Relaxed crystal structures

ZrCo4P2 (P42/mnm), relaxed in PBEsol:
{"group": "P4_2/mnm", "cell": {"a": 6.815, "c": 3.492}, "sites": [["Zr", "2b", 0, 0, 0.5], ["Co", "8i", 0.3366, 0.9197, 0], ["P", "4f", 0.2233, 0.2233, 0]]}

ScCo4P2 (P42/mnm), relaxed in PBEsol:
{"group": "P4_2/mnm", "cell": {"a": 6.832, "c": 3.453}, "sites": [["Sc", "2b", 0, 0, 0.5], ["Co", "8i", 0.3345, 0.9217, 0], ["P", "4f", 0.2261, 0.2261, 0]]}

TiCo4P2 (P42/mnm), relaxed in PBEsol:
{"group": "P4_2/mnm", "cell": {"a": 6.706, "c": 3.46}, "sites": [["Ti", "2b", 0, 0, 0.5], ["Co", "8i", 0.3317, 0.9231, 0], ["P", "4f", 0.2271, 0.2271, 0]]}

Co5B2P (I4/mcm), relaxed in PBEsol:
{"group": "I4/mcm", "cell": {"a": 5.225, "c": 10.352}, "sites": [["Co", "16l", 0.1686, 0.6686, 0.1421], ["Co", "4c", 0, 0, 0], ["P", "4a", 0, 0, 0.25], ["B", "8h", 0.3755, 0.8755, 0]]}
